Relaxed structures: Pmn21 AgCu2PS4(010) on P42/mnm TiO2(100)

2 cells of AgCu2PS4(010) on 7 of TiO2(100), with [10-1] along [02-1]; the film is strained by +3.8% and −1.9% in the plane and −0.4% along its normal. The learned potential PET-MAD placed the film on the substrate, for up to three pairs of terminations. DFT then relaxed up to 6 Å on each side of the interface, with the rest of the substrate held and the rest of the film rigid, and the same atoms of each slab alone.

The interface (12 Ag, 24 Cu, 112 O, 12 P, 48 S and 56 Ti atoms), relaxed in r2SCAN+rVV10:
264
Lattice="2.9574 9.175 0 -8.8722 4.5875 0 0 0 50.4" pbc="T T F"
O -2.959 1.715 6.796
O -0.002 1.715 6.796
O -5.917 6.302 6.796
O -2.959 6.302 6.796
O -0.002 6.302 6.796
O -5.917 10.89 6.796
O -2.959 10.89 6.796
Ti -1.482 2.211 7.771
Ti -7.397 6.798 7.771
Ti -4.44 6.799 7.771
Ti -1.482 6.798 7.771
Ti 1.475 6.798 7.771
Ti -4.44 11.386 7.771
Ti -1.482 11.386 7.771
O -5.912 3.413 8.553
O -2.955 3.413 8.553
O 0.003 3.413 8.553
O -5.912 8 8.553
O -2.955 8 8.553
O 0.003 8 8.553
O -5.912 12.588 8.553
O -1.478 1.005 9.14
O -7.393 5.592 9.14
O -4.435 5.592 9.14
O -1.478 5.592 9.14
O 1.48 5.592 9.14
O -4.435 10.18 9.14
O -1.478 10.18 9.14
Ti -5.925 4.555 10.013
Ti -2.967 4.555 10.013
Ti -0.01 4.555 10.013
Ti -5.925 9.142 10.013
Ti -2.967 9.142 10.013
Ti -0.01 9.142 10.013
Ti 2.948 9.142 10.013
O -4.437 3.74 10.908
O -1.479 3.74 10.908
O -7.394 8.327 10.908
O -4.437 8.327 10.908
O -1.479 8.327 10.908
O 1.478 8.327 10.908
O -4.437 12.915 10.908
O 0 1.45 11.422
O -5.914 6.037 11.422
O -2.957 6.037 11.422
O 0 6.037 11.422
O -5.914 10.625 11.422
O -2.957 10.625 11.422
O 0 10.625 11.422
Ti -4.436 2.294 12.327
Ti -1.479 2.294 12.327
Ti -7.394 6.881 12.327
Ti -4.436 6.881 12.327
Ti -1.479 6.881 12.327
Ti 1.479 6.881 12.327
Ti -4.436 11.469 12.327
O -5.915 3.192 13.224
O -2.957 3.192 13.224
O 0 3.192 13.224
O -5.915 7.779 13.224
O -2.957 7.779 13.224
O 0 7.779 13.224
O -5.915 12.367 13.224
O -1.479 0.898 13.722
O -7.394 5.485 13.722
O -4.436 5.485 13.722
O -1.479 5.485 13.722
O 1.479 5.485 13.722
O -4.436 10.073 13.722
O -1.479 10.073 13.722
Ti 0 0 14.62
Ti -5.915 4.588 14.62
Ti -2.957 4.588 14.62
Ti 0 4.588 14.62
Ti -5.915 9.175 14.62
Ti -2.957 9.175 14.62
Ti 0 9.175 14.62
O -4.436 3.689 15.518
O -1.479 3.689 15.518
O -7.394 8.277 15.518
O -4.436 8.277 15.518
O -1.479 8.277 15.518
O 1.479 8.277 15.518
O -4.436 12.864 15.518
O 0 1.396 16.016
O -5.915 5.983 16.016
O -2.957 5.983 16.016
O 0 5.983 16.016
O -5.915 10.571 16.016
O -2.957 10.571 16.016
O 0 10.571 16.016
Ti -4.436 2.294 16.914
Ti -1.479 2.294 16.914
Ti -7.394 6.881 16.914
Ti -4.436 6.881 16.914
Ti -1.479 6.881 16.914
Ti 1.479 6.881 16.914
Ti -4.436 11.469 16.914
O -5.915 3.192 17.812
O -2.957 3.192 17.812
O 0 3.192 17.812
O -5.915 7.779 17.812
O -2.957 7.779 17.812
O 0 7.779 17.812
O -5.915 12.367 17.812
O -1.479 0.898 18.31
O -7.394 5.485 18.31
O -4.436 5.485 18.31
O -1.479 5.485 18.31
O 1.479 5.485 18.31
O -4.436 10.073 18.31
O -1.479 10.073 18.31
Ti 0 0 19.208
Ti -5.915 4.588 19.208
Ti -2.957 4.588 19.208
Ti 0 4.588 19.208
Ti -5.915 9.175 19.208
Ti -2.957 9.175 19.208
Ti 0 9.175 19.208
O -4.435 3.736 20.126
O -1.484 3.727 20.111
O -7.396 8.314 20.102
O -4.435 8.32 20.096
O -1.475 8.313 20.096
O 1.479 8.308 20.112
O -4.434 12.901 20.105
O -0.009 1.428 20.639
O -5.925 6.029 20.616
O -2.954 6.03 20.604
O 0.018 6.011 20.637
O -5.92 10.594 20.647
O -2.945 10.608 20.646
O -0.008 10.607 20.65
Ti -1.484 2.265 21.531
Ti -7.397 6.863 21.509
Ti -4.436 6.861 21.491
Ti -1.476 6.855 21.503
Ti 1.488 6.853 21.526
Ti -4.426 11.436 21.541
Ti -1.482 11.451 21.55
O -5.914 3.305 22.426
O -2.954 3.3 22.432
O -0.03 3.314 22.366
O -5.904 7.905 22.352
O -2.957 7.896 22.351
O -0.001 7.895 22.357
O -5.899 12.479 22.363
O -4.421 5.704 22.941
O -1.498 5.686 22.943
O -1.47 1.12 23.016
O -7.373 5.707 22.962
O 1.462 5.699 23.043
O -4.447 10.273 22.981
O -1.476 10.278 23.007
Ti -2.95 9.074 23.747
Ti -5.909 13.685 23.741
Ti 0.014 4.507 23.754
Ti -5.928 4.554 23.786
Ti -2.962 4.567 23.751
Ti -5.925 9.056 23.772
Ti 0.002 9.065 23.764
O -7.433 8.365 24.595
O 1.516 8.453 24.628
O -4.431 8.54 24.703
O -1.477 8.47 24.668
O -7.395 4.032 24.762
O -4.428 4.125 24.769
O -1.487 4.147 24.871
S -3.72 2.443 26.851
Cu -1.741 3.561 26.904
S -5.44 6.398 26.875
S -6.594 9.612 27.102
S 0.523 8.597 27.228
S 0.139 2.38 27.421
Cu -3.431 7.036 27.593
S -2.786 9.159 27.559
Cu -0.421 0.257 27.659
Cu -4.608 10.356 27.737
P -6.762 7.675 27.801
Ag -5.29 4.069 27.982
P -0.831 9.911 27.971
S -1.884 5.506 28.166
Ag 0.466 6.298 28.33
S -4.766 12.524 28.266
Ag -0.968 1.908 29.786
S -6.353 7.791 29.863
Ag -3.963 8.688 29.889
S -0.423 10.197 29.99
P -2.401 5.312 30.184
S -4.346 4.603 30.344
P -5.337 12.257 30.251
S 1.623 6.919 30.533
Cu 1.239 4.71 30.995
Cu -0.239 8.194 31.047
Cu -4.744 2.485 31.06
S -0.994 4.09 31.119
Cu -6.125 5.873 31.062
S -2.295 7.169 31.131
S -3.951 10.975 31.139
S -8.219 4.93 31.168
S -3.761 2.588 33.153
S -5.429 6.403 33.176
S 0.486 8.697 33.176
S -6.719 9.469 33.153
Cu -0.236 0.146 33.282
Cu -1.694 3.609 33.261
Cu -3.193 7.027 33.282
Cu -4.651 10.49 33.261
S 0.075 2.307 33.905
S -2.882 9.188 33.905
P -6.851 7.627 34.092
P -0.936 9.921 34.092
Ag -5.445 4.119 34.346
Ag 0.469 6.413 34.346
S -1.908 5.548 34.434
S -4.865 12.429 34.434
S -6.343 7.842 36.092
S -0.428 10.136 36.092
Ag -1.01 1.826 36.179
Ag -3.968 8.707 36.179
P -2.411 5.332 36.435
P -5.368 12.213 36.435
S -4.358 4.601 36.621
S 1.557 6.895 36.621
Cu -4.671 2.442 37.242
Cu 1.244 4.736 37.242
S -0.989 4.108 37.348
Cu -6.126 5.903 37.262
Cu -0.211 8.196 37.262
S -3.947 10.989 37.348
S -8.196 4.881 37.372
S -2.281 7.175 37.372
S -3.76 2.624 39.356
S -5.408 6.392 39.38
S 0.507 8.685 39.38
S -6.717 9.505 39.356
Cu -0.233 0.134 39.518
Cu -1.685 3.624 39.489
Cu -3.19 7.015 39.518
Cu -4.642 10.505 39.489
S 0.129 2.32 40.036
S -2.828 9.201 40.036
P -6.818 7.647 40.266
P -0.903 9.94 40.266
Ag -5.407 4.143 40.685
S -1.908 5.543 40.667
Ag 0.507 6.437 40.685
S -4.865 12.424 40.667
Ag -0.938 1.841 42.323
S -6.292 7.88 42.265
Ag -3.896 8.722 42.323
S -0.377 10.173 42.265
P -2.356 5.357 42.723
P -5.314 12.238 42.723
Cu 0.99 4.767 42.871
Cu -6.199 5.713 42.86
Cu -0.284 8.007 42.86
Cu -1.967 11.648 42.871
S -4.297 4.599 43.145
S 1.618 6.893 43.145
S -0.998 4.094 43.602
S -8.157 4.915 43.589
S -2.242 7.209 43.589
S -3.955 10.975 43.602

The strained slab of Pmn21 AgCu2PS4(010) alone (12 Ag, 24 Cu, 12 P and 48 S atoms), relaxed in r2SCAN+rVV10:
96
Lattice="2.9574 9.175 0 -8.8722 4.5875 0 0 0 30.24" pbc="T T F"
S -3.695 2.622 6.795
S -5.409 6.384 6.795
S 0.506 8.675 6.796
S -6.654 9.505 6.796
S 0.166 2.307 7.264
S -2.792 9.188 7.265
Cu -1.728 3.411 7.506
Cu -3.413 7.074 7.501
Cu 2.501 9.367 7.501
Cu -4.687 10.293 7.506
P -6.752 7.659 7.678
P -0.837 9.952 7.678
Ag -5.355 4.124 8.028
Ag 0.56 6.417 8.034
S -1.827 5.584 8.102
S -4.785 12.465 8.102
Ag -0.952 1.852 9.693
S -6.324 7.839 9.728
Ag -3.91 8.734 9.693
S -0.409 10.133 9.729
P -2.366 5.355 10.097
P -5.323 12.236 10.097
S -4.29 4.613 10.315
S 1.626 6.907 10.318
Cu -4.665 2.429 10.879
Cu 1.249 4.722 10.878
Cu -6.111 5.908 10.9
Cu -0.197 8.203 10.899
S -0.964 4.095 10.991
S -8.189 4.917 11.015
S -2.275 7.21 11.015
S -3.921 10.977 10.991
S -3.739 2.59 13.01
S -5.407 6.405 13.033
S 0.508 8.699 13.033
S -6.697 9.472 13.01
Cu -0.214 0.148 13.138
Cu -1.671 3.611 13.118
Cu -3.171 7.029 13.138
Cu -4.629 10.492 13.118
S 0.097 2.309 13.761
S -2.86 9.19 13.761
P -6.829 7.629 13.948
P -0.914 9.923 13.948
Ag -5.423 4.122 14.202
Ag 0.492 6.415 14.202
S -1.886 5.55 14.29
S -4.843 12.432 14.29
S -6.321 7.844 15.949
S -0.406 10.138 15.949
Ag -0.988 1.828 16.035
Ag -3.946 8.709 16.035
P -2.389 5.334 16.291
P -5.346 12.215 16.291
S -4.336 4.603 16.477
S 1.579 6.897 16.477
Cu -4.649 2.444 17.099
Cu 1.266 4.738 17.099
Cu -6.104 5.905 17.118
Cu -0.189 8.199 17.118
S -0.967 4.111 17.204
S -8.174 4.884 17.229
S -2.259 7.177 17.229
S -3.925 10.992 17.204
S -3.738 2.626 19.212
S -5.386 6.394 19.237
S 0.529 8.688 19.237
S -6.695 9.507 19.212
Cu -1.662 3.626 19.345
Cu -4.62 10.508 19.345
Cu -0.211 0.136 19.374
Cu -3.168 7.017 19.374
S 0.151 2.322 19.892
S -2.806 9.203 19.892
P -6.796 7.649 20.122
P -0.881 9.943 20.122
Ag -5.385 4.145 20.541
S -1.886 5.545 20.523
Ag 0.529 6.439 20.541
S -4.843 12.426 20.523
S -6.269 7.882 22.122
S -0.355 10.176 22.122
Ag -0.916 1.843 22.18
Ag -3.874 8.724 22.18
P -2.334 5.359 22.579
P -5.292 12.24 22.579
Cu 1.013 4.769 22.727
Cu -6.177 5.715 22.716
Cu -0.262 8.009 22.716
Cu -1.945 11.65 22.727
S -4.274 4.601 23.001
S 1.64 6.895 23.001
S -8.135 4.917 23.445
S -2.22 7.211 23.445
S -0.975 4.096 23.458
S -3.933 10.977 23.458
